Relaxed surfaces of ZnZr3Ir4 (Im-3m)

Miller indices refer to the conventional cell with roughly a = 6.5 Å. A slab's termination, or an adsorbate's site, needn't be the most stable one. Unless it was free, the lattice is the bulk crystal's, which may come from another functional.

A (110) slab (12 Ir, 3 Zn and 9 Zr atoms), relaxed in r2SCAN with the first 8 atoms held:
24
Lattice="5.5899 0 0 -1.8633 5.2702 0 0 0 26.4104" pbc="T T F"
Zr 0 0 12.064
Ir 2.795 0 12.064
Ir -0.932 2.635 12.064
Zn 1.863 2.635 12.064
Ir 0.932 1.318 14.346
Zr 3.727 1.318 14.346
Zr 0 3.953 14.346
Ir 2.795 3.953 14.346
Zr 1.863 2.635 7.381
Zn 0 0 7.55
Ir 2.795 0 7.643
Ir -0.932 2.635 7.643
Zr 3.771 1.286 9.703
Zr -0.045 3.984 9.703
Ir 0.994 1.405 9.841
Ir 2.733 3.865 9.841
Zn 0 0 16.592
Zr 1.863 2.635 16.647
Ir 2.795 0 16.659
Ir -0.932 2.635 16.659
Ir 0.931 1.316 18.714
Ir 2.796 3.954 18.714
Zr 3.757 1.296 18.998
Zr -0.03 3.974 18.998

A (211) slab (16 Ir, 4 Zn and 12 Zr atoms, net moment 0.7 μB), relaxed in r2SCAN with the first 16 atoms held:
32
Lattice="5.5899 0 0 0 9.1283 0 0 0 24.2229" pbc="T T F"
Zr 1.863 2.282 10.135
Ir 4.658 2.282 10.135
Zr 1.863 6.846 10.135
Ir 4.658 6.846 10.135
Zr 0 0 11.453
Ir 2.795 0 11.453
Zn 0 4.564 11.453
Ir 2.795 4.564 11.453
Ir 0.932 2.282 12.77
Zr 3.727 2.282 12.77
Ir 0.932 6.846 12.77
Zr 3.727 6.846 12.77
Zn 1.863 0 14.088
Ir 4.658 0 14.088
Zr 1.863 4.564 14.088
Ir 4.658 4.564 14.088
Zr 5.463 2.18 7.565
Zr 5.463 6.948 7.565
Ir 2.694 2.173 7.748
Ir 2.694 6.955 7.748
Zr 3.446 4.564 8.528
Zn 3.678 0 8.8
Ir 0.566 4.564 8.844
Ir 0.828 0 8.86
Ir 2.926 2.196 15.322
Ir 2.926 6.933 15.322
Zr 0.032 2.303 15.576
Zr 0.032 6.826 15.576
Ir 0.991 4.564 16.436
Ir 0.667 0 16.5
Zn 3.689 4.564 16.503
Zr 3.56 0 16.671

A (321) slab (24 Ir, 6 Zn and 18 Zr atoms, net moment 0.7 μB), relaxed in r2SCAN with the first 20 atoms held:
48
Lattice="5.5899 0 0 -1.8633 13.9437 0 0 0 25.3505" pbc="T T F"
Ir 0.932 3.486 10.95
Zr 3.727 3.486 10.95
Zr 0 10.458 10.95
Ir 2.795 10.458 10.95
Zr 1.863 0.996 11.813
Ir 4.658 0.996 11.813
Ir 0.932 7.968 11.813
Zn 3.727 7.968 11.813
Zr 1.863 5.478 12.675
Ir 4.658 5.478 12.675
Ir 0.932 12.45 12.675
Zr 3.727 12.45 12.675
Zn 0 2.988 13.538
Ir 2.795 2.988 13.538
Ir -0.932 9.96 13.538
Zr 1.863 9.96 13.538
Ir 0.932 0.498 14.4
Zr 3.727 0.498 14.4
Zr 0 7.47 14.4
Ir 2.795 7.47 14.4
Zr 0.232 13.363 7.614
Ir 3.128 13.238 7.773
Zr 3.832 10.83 8.242
Zn 1.886 3.927 8.58
Ir 4.592 3.906 8.647
Ir 1.01 10.992 8.582
Zr -0.051 1.496 9.046
Zr 1.889 8.424 9.154
Ir 2.645 1.386 9.304
Ir -0.936 8.527 9.418
Zr -0.1 6.005 9.9
Ir -0.949 12.906 10.125
Ir 2.632 6.033 10.179
Zn 1.875 12.961 10.164
Ir 0.979 4.904 15.222
Ir 2.86 11.938 15.228
Zr 3.797 4.936 15.255
Zn 0.045 11.848 15.338
Ir 0.965 9.406 15.941
Ir 5.026 2.465 16.104
Zr 3.735 9.504 16.246
Zr 2.142 2.437 16.43
Ir 1.007 13.868 16.711
Ir -0.902 6.998 16.778
Zn 1.863 7.074 16.92
Zr -1.738 13.825 16.899
Ir 2.85 4.711 17.592
Zr 0.156 4.687 17.758

A (111) slab (24 Ir, 6 Zn and 18 Zr atoms, net moment 0.9 μB), relaxed in r2SCAN with the first 20 atoms held:
48
Lattice="9.1283 0 0 4.5642 7.9053 0 0 0 26.1798" pbc="T T F"
Ir 0 0 11.227
Ir 4.564 0 11.227
Ir 2.282 3.953 11.227
Ir 6.846 3.953 11.227
Zr 2.282 1.318 12.158
Zr 6.846 1.318 12.158
Zr 4.564 5.27 12.158
Zn 9.128 5.27 12.158
Ir 4.564 2.635 13.09
Ir 9.128 2.635 13.09
Ir 6.846 6.588 13.09
Ir 11.41 6.588 13.09
Zn 0 0 14.022
Zr 4.564 0 14.022
Zr 2.282 3.953 14.022
Zr 6.846 3.953 14.022
Ir 2.282 1.318 14.953
Ir 6.846 1.318 14.953
Ir 4.564 5.27 14.953
Ir 9.128 5.27 14.953
Ir 4.484 2.681 7.81
Ir 6.971 6.516 7.925
Zr 4.541 0.148 8.398
Zr 2.304 3.94 8.397
Zr 6.706 3.899 8.398
Zn 4.715 7.818 8.616
Ir 9.24 5.206 9.386
Ir 6.818 1.334 9.509
Ir 2.287 1.443 9.467
Ir 4.458 5.203 9.467
Zr 9.114 2.61 10.156
Zr 11.425 6.613 10.156
Zr 6.912 6.55 10.322
Zn 4.574 2.629 10.408
Zn 4.572 2.631 15.883
Zr 9.107 2.574 15.865
Zr 11.453 6.637 15.865
Zr 6.875 6.571 16.081
Ir 4.449 0.037 16.767
Ir 2.346 3.916 16.758
Ir 6.757 4.033 16.767
Ir 4.714 7.819 17.002
Zn 9.214 5.221 17.636
Zr 2.384 1.435 17.738
Zr 4.513 5.123 17.738
Zr 6.699 1.403 17.78
Ir 8.991 2.568 18.256
Ir 11.4 6.74 18.256
